Relaxed structures from a DFT study of C at the Σ7 (321)[-111] symmetric tilt grain boundary in fcc Cu

They can include metastable forms and reference structures, such as a clean host or a free molecule. Learned potentials proposed many of the starting structures, and made any amorphous part.

A bicrystal and its third vector (CCu200), relaxed in r2SCAN:
201
Lattice="8.2576 -3.8621 -0.0117 8.2576 7.7243 -0.0099 -0.0327 0.0037 24.476" pbc="T T T"
Cu 15.549 2.966 0.65
Cu 5.229 -0.895 0.674
Cu 11.423 -0.892 0.653
Cu 9.358 2.969 0.665
Cu 9.49 0.564 1.038
Cu 13.615 4.422 1.041
Cu 3.296 0.565 1.061
Cu 7.424 4.426 1.051
Cu 9.488 -2.151 1.66
Cu 7.423 1.711 1.67
Cu 13.616 1.712 1.66
Cu 11.551 5.572 1.671
Cu 7.428 -0.764 1.833
Cu 5.363 3.096 1.842
Cu 11.555 3.095 1.832
Cu 9.49 6.958 1.842
Cu 7.427 -3.175 2.505
Cu 5.363 0.688 2.517
Cu 11.556 0.688 2.498
Cu 9.49 4.549 2.509
Cu 5.383 -1.777 3.011
Cu 3.319 2.087 3.024
Cu 9.511 2.083 3.002
Cu 7.447 5.948 3.014
Cu 3.282 -0.411 3.434
Cu 9.478 -0.41 3.412
Cu 7.413 3.452 3.424
Cu 13.605 3.452 3.416
Cu 7.427 0.922 3.944
Cu 11.555 4.784 3.944
Cu 1.232 0.923 3.967
Cu 5.363 4.784 3.958
Cu 7.435 -1.53 4.378
Cu 5.371 2.333 4.391
Cu 11.564 2.332 4.378
Cu 9.501 6.195 4.39
Cu 5.356 -0.142 4.909
Cu 11.547 -0.142 4.89
Cu 9.484 3.719 4.901
Cu 15.677 3.72 4.892
Cu 3.297 1.229 5.389
Cu 9.491 1.229 5.369
Cu 7.428 5.093 5.382
Cu 13.621 5.094 5.369
Cu 3.296 -1.256 5.837
Cu 9.488 -1.257 5.816
Cu 7.423 2.606 5.827
Cu 13.615 2.608 5.819
Cu 1.234 0.11 6.339
Cu 7.428 0.11 6.316
Cu 5.36 3.973 6.329
Cu 11.557 3.972 6.316
Cu 7.425 -2.357 6.815
Cu 5.358 1.502 6.822
Cu 11.548 1.503 6.803
Cu 9.485 5.367 6.814
Cu 5.364 -0.962 7.281
Cu 3.296 2.894 7.289
Cu 9.489 2.896 7.267
Cu 7.426 6.759 7.289
Cu 3.303 0.394 7.776
Cu 9.491 0.385 7.755
Cu 7.423 4.251 7.766
Cu 13.623 4.26 7.755
Cu 9.486 -2.095 8.199
Cu 7.416 1.76 8.207
Cu 13.616 1.766 8.193
Cu 11.552 5.633 8.2
Cu 7.431 -0.726 8.722
Cu 5.358 3.129 8.725
Cu 11.56 3.137 8.722
Cu 9.498 7.002 8.729
Cu 11.532 0.692 9.243
Cu 7.411 -3.164 9.267
Cu 5.346 0.696 9.28
Cu 9.472 4.556 9.252
Cu 5.382 -1.769 9.63
Cu 3.304 2.08 9.639
Cu 9.488 2.073 9.596
Cu 7.451 5.949 9.63
Cu 7.41 3.37 10.137
Cu 13.628 3.372 10.124
Cu 3.285 -0.481 10.157
Cu 9.477 -0.49 10.156
Cu 7.422 0.918 10.55
Cu 5.353 4.778 10.53
Cu 11.558 4.821 10.522
Cu 1.214 0.923 10.563
Cu 11.693 2.373 11.324
Cu 7.511 -1.476 11.382
Cu 5.449 2.365 11.373
Cu 9.568 6.245 11.375
Cu 9.399 3.692 11.649
Cu 5.277 -0.21 11.712
Cu 11.516 -0.227 11.655
Cu 15.619 3.67 11.693
Cu 9.534 1.241 11.84
Cu 7.424 5.092 11.839
Cu 13.642 5.081 11.828
Cu 3.305 1.22 11.861
Cu 9.19 -2.966 12.901
Cu 7.078 0.898 12.891
C 10.595 2.687 12.945
Cu 5.073 4.745 12.885
Cu 11.239 4.715 12.897
Cu 2.832 -0.602 13.274
Cu 8.989 -0.571 13.268
Cu 6.933 3.297 13.298
Cu 13.183 3.291 13.301
Cu 4.899 -1.712 13.907
Cu 2.826 2.204 13.908
Cu 8.955 2.158 13.948
Cu 6.972 6.021 13.917
Cu 11.103 0.834 13.991
Cu 6.97 -3.087 14.071
Cu 4.876 0.773 14.084
Cu 9.005 4.668 14.093
Cu 6.952 -0.677 14.745
Cu 4.873 3.194 14.758
Cu 11.084 3.192 14.816
Cu 9.035 7.053 14.756
Cu 9.005 -2.075 15.241
Cu 6.914 1.777 15.27
Cu 13.152 1.772 15.267
Cu 11.079 5.658 15.269
Cu 2.848 0.429 15.659
Cu 9.035 0.409 15.667
Cu 6.979 4.266 15.67
Cu 13.178 4.283 15.667
Cu 4.901 -0.905 16.211
Cu 11.084 -0.905 16.184
Cu 9.01 2.936 16.248
Cu 15.226 2.946 16.191
Cu 6.956 -2.324 16.636
Cu 9.022 5.395 16.636
Cu 4.878 1.538 16.653
Cu 11.082 1.53 16.652
Cu 6.968 0.148 17.147
Cu 0.779 0.151 17.155
Cu 4.905 4.004 17.156
Cu 11.1 4.018 17.155
Cu 2.837 -1.214 17.637
Cu 9.027 -1.225 17.62
Cu 6.951 2.633 17.643
Cu 13.155 2.642 17.618
Cu 2.833 1.264 18.081
Cu 9.024 1.254 18.083
Cu 6.965 5.121 18.072
Cu 13.162 5.133 18.067
Cu 4.897 -0.1 18.592
Cu 11.089 -0.108 18.571
Cu 9.024 3.76 18.592
Cu 15.22 3.759 18.563
Cu 6.972 -1.497 19.057
Cu 4.899 2.363 19.073
Cu 11.095 2.365 19.065
Cu 9.036 6.228 19.061
Cu 9.026 -2.892 19.52
Cu 6.959 0.97 19.54
Cu 13.155 0.971 19.518
Cu 11.094 4.838 19.538
Cu 2.834 -0.383 20.03
Cu 9.025 -0.387 20.015
Cu 6.96 3.478 20.024
Cu 13.155 3.479 20.006
Cu 4.907 -1.757 20.454
Cu 2.838 2.102 20.467
Cu 9.033 2.102 20.452
Cu 6.971 5.965 20.45
Cu 6.959 -3.129 20.98
Cu 4.894 0.735 20.999
Cu 11.089 0.732 20.974
Cu 9.026 4.597 20.985
Cu 6.987 -0.693 21.513
Cu 4.922 3.171 21.52
Cu 11.116 3.169 21.513
Cu 9.052 7.031 21.518
Cu 9.014 -2.086 21.862
Cu 6.951 1.777 21.877
Cu 13.147 1.778 21.858
Cu 11.081 5.641 21.876
Cu 2.839 0.507 22.415
Cu 9.034 0.507 22.396
Cu 6.97 4.37 22.402
Cu 13.163 4.369 22.388
Cu 4.91 -0.912 22.803
Cu 11.105 -0.912 22.782
Cu 9.038 2.952 22.794
Cu 15.233 2.951 22.777
Cu 6.857 -2.377 23.669
Cu 4.796 1.485 23.68
Cu 10.987 1.486 23.654
Cu 8.922 5.347 23.671
Cu 7.016 0.201 23.942
Cu 4.949 4.062 23.948
Cu 11.143 4.062 23.938
Cu 0.817 0.198 23.959
Cu 2.806 -1.222 24.079
Cu 9.002 -1.224 24.056
Cu 6.936 2.642 24.069
Cu 13.13 2.639 24.054
